Relaxed crystal structures

LiAlGe2N4 (I-42m), relaxed in r2SCAN:
{"group": "I-42m", "cell": {"a": 4.353, "c": 8.956}, "sites": [["Li", "2a", 0, 0, 0], ["Ge", "4d", 0, 0.5, 0.25], ["Al", "2b", 0, 0, 0.5], ["N", "8i", 0.2372, 0.2372, 0.3691]]}

LiAlGe2N4 (Pc), relaxed in r2SCAN:
{"group": "Pc", "cell": {"a": 5.063, "b": 5.392, "c": 8.081, "beta": 128.77}, "sites": [["Li", "2a", 0, 0.1666, 0], ["Al", "2a", 0.2439, 0.3351, 0.7512], ["Ge", "2a", 0.4929, 0.1725, 0.5005], ["Ge", "2a", 0.7404, 0.3329, 0.2493], ["N", "2a", 0.1235, 0.1978, 0.498], ["N", "2a", 0.3919, 0.3395, 0.2675], ["N", "2a", 0.5898, 0.1591, 0.0023], ["N", "2a", 0.854, 0.3452, 0.7326]]}

LiAlSi2N4 (Pmn21), relaxed in r2SCAN:
{"group": "Pmn2_1", "cell": {"a": 5.92, "b": 5.347, "c": 4.878}, "sites": [["Li", "2a", 0, 0.1687, 0.5], ["Al", "2a", 0, 0.8312, 0.0078], ["Si", "4b", 0.2494, 0.3423, 0.0119], ["N", "4b", 0.2638, 0.361, 0.3678], ["N", "2a", 0, 0.7993, 0.3939], ["N", "2a", 0, 0.1738, 0.9266]]}

NaAlSi2N4 (Pc), relaxed in r2SCAN:
{"group": "Pc", "cell": {"a": 4.988, "b": 5.257, "c": 8.104, "beta": 128.07}, "sites": [["Na", "2a", 0, 0.1673, 0], ["Al", "2a", 0.2403, 0.3397, 0.7533], ["Si", "2a", 0.4875, 0.1882, 0.5016], ["Si", "2a", 0.7362, 0.332, 0.2509], ["N", "2a", 0.1277, 0.2401, 0.4878], ["N", "2a", 0.4353, 0.3391, 0.2939], ["N", "2a", 0.5566, 0.1434, 0.0171], ["N", "2a", 0.8218, 0.364, 0.7086]]}

ZnAlSiN3 (P21), relaxed in r2SCAN:
{"group": "P2_1", "cell": {"a": 6.237, "b": 5.017, "c": 8.039, "beta": 100.09}, "sites": [["Zn", "2a", 0.6387, 0, 0.0567], ["Zn", "2a", 0.1971, 0.5004, 0.2755], ["Al", "2a", 0.474, -0.0006, 0.3881], ["Al", "2a", 0.975, -0.0002, 0.3852], ["Si", "2a", 0.135, 0.0015, 0.0489], ["Si", "2a", 0.7028, 0.502, 0.2829], ["N", "2a", 0.1083, 0.3482, 0.0395], ["N", "2a", 0.6644, 0.4071, 0.0687], ["N", "2a", 0.7024, 0.8497, 0.2971], ["N", "2a", 0.1994, 0.9094, 0.2615], ["N", "2a", 0.5, 0.376, 0.3859], ["N", "2a", 0.948, 0.3755, 0.3919]]}

BeAlGeN3 (P21), relaxed in HSEsol:
{"group": "P2_1", "cell": {"a": 5.985, "b": 4.85, "c": 7.949, "beta": 101.05}, "sites": [["Be", "2a", 0.6373, 0, 0.0522], ["Be", "2a", 0.194, 0.5041, 0.2742], ["Al", "2a", 0.4714, -0.0009, 0.3868], ["Al", "2a", 0.972, -0.0001, 0.387], ["Ge", "2a", 0.1411, 0.0003, 0.0559], ["Ge", "2a", 0.6888, 0.5023, 0.2695], ["N", "2a", 0.1451, 0.385, 0.0582], ["N", "2a", 0.6299, 0.3671, 0.0496], ["N", "2a", 0.6913, 0.8831, 0.267], ["N", "2a", 0.1933, 0.8655, 0.2748], ["N", "2a", 0.464, 0.386, 0.3834], ["N", "2a", 0.9745, 0.3874, 0.3827]]}

BeAl4GeN6 (P21), relaxed in HSEsol:
{"group": "P2_1", "cell": {"a": 6.091, "b": 4.896, "c": 15.853, "beta": 90.1}, "sites": [["Be", "2a", 0.6237, 0, 0.0259], ["Be", "2a", 0.1254, 0.5041, 0.134], ["Al", "2a", 0.3724, -0.0006, 0.1886], ["Al", "2a", 0.8753, 0.0001, 0.1883], ["Al", "2a", 0.3726, 0.5021, 0.3008], ["Al", "2a", 0.8753, 0.5023, 0.3004], ["Al", "2a", 0.1243, 0.0014, 0.3587], ["Al", "2a", 0.6246, 0.0023, 0.3585], ["Al", "2a", 0.1248, 0.5017, 0.4712], ["Al", "2a", 0.6248, 0.502, 0.4709], ["Ge", "2a", 0.1269, 0.0003, 0.0264], ["Ge", "2a", 0.6207, 0.5033, 0.1327], ["N", "2a", 0.1297, 0.3836, 0.0281], ["N", "2a", 0.6183, 0.3683, 0.0243], ["N", "2a", 0.6235, 0.8827, 0.1312], ["N", "2a", 0.124, 0.8657, 0.1343], ["N", "2a", 0.3684, 0.3855, 0.1876], ["N", "2a", 0.8769, 0.3864, 0.1872], ["N", "2a", 0.3741, 0.8853, 0.3011], ["N", "2a", 0.8744, 0.8857, 0.3009], ["N", "2a", 0.1241, 0.3849, 0.3585], ["N", "2a", 0.6243, 0.3862, 0.3582], ["N", "2a", 0.125, 0.8853, 0.4712], ["N", "2a", 0.6248, 0.8858, 0.4711]]}

MgAl6GeN8 (P21), relaxed in HSEsol:
{"group": "P2_1", "cell": {"a": 6.26, "b": 4.992, "c": 21.585, "beta": 89.47}, "sites": [["Mg", "2a", 0.6231, 0, 0.0242], ["Mg", "2a", 0.1357, 0.4997, 0.1059], ["Al", "2a", 0.3868, 0.0068, 0.1503], ["Al", "2a", 0.8858, 0.0072, 0.1498], ["Al", "2a", 0.3859, 0.5056, 0.233], ["Al", "2a", 0.8812, 0.5059, 0.2336], ["Al", "2a", 0.1321, 0.0052, 0.2738], ["Al", "2a", 0.6323, 0.0061, 0.2732], ["Al", "2a", 0.1298, 0.5053, 0.356], ["Al", "2a", 0.6293, 0.5058, 0.3568], ["Al", "2a", 0.3784, 0.0056, 0.397], ["Al", "2a", 0.8782, 0.0056, 0.397], ["Al", "2a", 0.3753, 0.5056, 0.4797], ["Al", "2a", 0.8759, 0.5056, 0.4796], ["Ge", "2a", 0.1256, 0.0096, 0.0205], ["Ge", "2a", 0.6395, 0.5093, 0.1096], ["N", "2a", 0.1085, 0.3746, 0.0173], ["N", "2a", 0.6383, 0.4109, 0.0266], ["N", "2a", 0.6364, 0.8779, 0.1137], ["N", "2a", 0.1399, 0.9162, 0.1045], ["N", "2a", 0.4019, 0.3821, 0.1508], ["N", "2a", 0.8708, 0.3819, 0.1522], ["N", "2a", 0.381, 0.8861, 0.2329], ["N", "2a", 0.8859, 0.8862, 0.2327], ["N", "2a", 0.1327, 0.386, 0.2728], ["N", "2a", 0.6317, 0.3869, 0.2747], ["N", "2a", 0.1296, 0.8864, 0.3565], ["N", "2a", 0.6295, 0.8868, 0.3562], ["N", "2a", 0.3777, 0.3866, 0.397], ["N", "2a", 0.8789, 0.3866, 0.3969], ["N", "2a", 0.3757, 0.8866, 0.4799], ["N", "2a", 0.8756, 0.8866, 0.4797]]}

MgAlGeN3 (P21), relaxed in HSEsol:
{"group": "P2_1", "cell": {"a": 6.417, "b": 5.07, "c": 8.281, "beta": 100.02}, "sites": [["Mg", "2a", 0.6388, 0, 0.0615], ["Mg", "2a", 0.1984, 0.499, 0.2818], ["Al", "2a", 0.4742, 0.0047, 0.3912], ["Al", "2a", 0.9758, 0.0053, 0.3884], ["Ge", "2a", 0.1362, 0.0103, 0.0518], ["Ge", "2a", 0.7043, 0.5065, 0.2866], ["N", "2a", 0.1183, 0.3726, 0.0446], ["N", "2a", 0.6559, 0.4098, 0.0666], ["N", "2a", 0.7037, 0.8724, 0.3015], ["N", "2a", 0.2012, 0.9151, 0.2724], ["N", "2a", 0.4957, 0.3765, 0.3924], ["N", "2a", 0.9568, 0.376, 0.3973]]}

MgAl4GeN6 (P21), relaxed in r2SCAN:
{"group": "P2_1", "cell": {"a": 6.315, "b": 5.04, "c": 16.307, "beta": 89.35}, "sites": [["Mg", "2a", 0.6234, 0, 0.032], ["Mg", "2a", 0.1335, 0.4998, 0.1409], ["Al", "2a", 0.3848, 0.0067, 0.1995], ["Al", "2a", 0.8831, 0.0071, 0.1989], ["Al", "2a", 0.3831, 0.5056, 0.3094], ["Al", "2a", 0.8782, 0.5059, 0.3103], ["Al", "2a", 0.1287, 0.005, 0.3634], ["Al", "2a", 0.6294, 0.0061, 0.3626], ["Al", "2a", 0.1261, 0.5053, 0.4727], ["Al", "2a", 0.6255, 0.5058, 0.4738], ["Ge", "2a", 0.1251, 0.0094, 0.0273], ["Ge", "2a", 0.6377, 0.5092, 0.1456], ["N", "2a", 0.1085, 0.3738, 0.023], ["N", "2a", 0.6378, 0.4094, 0.035], ["N", "2a", 0.6343, 0.8774, 0.1511], ["N", "2a", 0.1378, 0.9151, 0.1394], ["N", "2a", 0.3995, 0.3807, 0.2002], ["N", "2a", 0.8686, 0.3805, 0.2022], ["N", "2a", 0.3782, 0.8852, 0.3094], ["N", "2a", 0.883, 0.8851, 0.3091], ["N", "2a", 0.1296, 0.3851, 0.362], ["N", "2a", 0.6285, 0.386, 0.3646], ["N", "2a", 0.1252, 0.8855, 0.4734], ["N", "2a", 0.6264, 0.8858, 0.4729]]}

MgAl4GeN6 (Pmn21), relaxed in r2SCAN:
{"group": "Pmn2_1", "cell": {"a": 6.323, "b": 16.283, "c": 5.044}, "sites": [["Mg", "2a", 0, 0.888, 0.495], ["Mg", "2a", 0, 0.2222, 0.4947], ["Al", "4b", 0.2516, 0.0554, 0.5018], ["Al", "4b", 0.2517, 0.2809, 0.0033], ["Al", "4b", 0.2524, 0.3915, 0.5022], ["Al", "2a", 0, 0.4445, 0.0016], ["Al", "2a", 0, 0.555, 0.5022], ["Ge", "2a", 0, 0.1098, 0.0032], ["Ge", "2a", 0, 0.7729, 0.0058], ["N", "4b", 0.2314, 0.053, 0.8741], ["N", "2a", 0, 0.1017, 0.3716], ["N", "2a", 0, 0.8843, 0.9111], ["N", "2a", 0, 0.222, 0.9113], ["N", "2a", 0, 0.7679, 0.3746], ["N", "4b", 0.2655, 0.2827, 0.3771], ["N", "4b", 0.2485, 0.391, 0.8815], ["N", "2a", 0, 0.4438, 0.3816], ["N", "2a", 0, 0.5537, 0.8821]]}

MgAl4GeN6 (P21), relaxed in r2SCAN:
{"group": "P2_1", "cell": {"a": 6.32, "b": 5.044, "c": 8.293, "beta": 100.98}, "sites": [["Mg", "2a", 0.7775, 0.495, 0.1101], ["Al", "2a", 0.0575, 0.0019, 0.2269], ["Al", "2a", 0.5544, 0.0024, 0.2244], ["Al", "2a", 0.1143, 0.5006, 0.4466], ["Al", "2a", 0.609, 0.5017, 0.4475], ["Ge", "2a", 0.2786, 0.5046, 0.1167], ["N", "2a", 0.2809, 0.873, 0.1287], ["N", "2a", 0.777, 0.9106, 0.1077], ["N", "2a", 0.0731, 0.3757, 0.2292], ["N", "2a", 0.5406, 0.3761, 0.2293], ["N", "2a", 0.1103, 0.8798, 0.4487], ["N", "2a", 0.613, 0.8805, 0.4428]]}
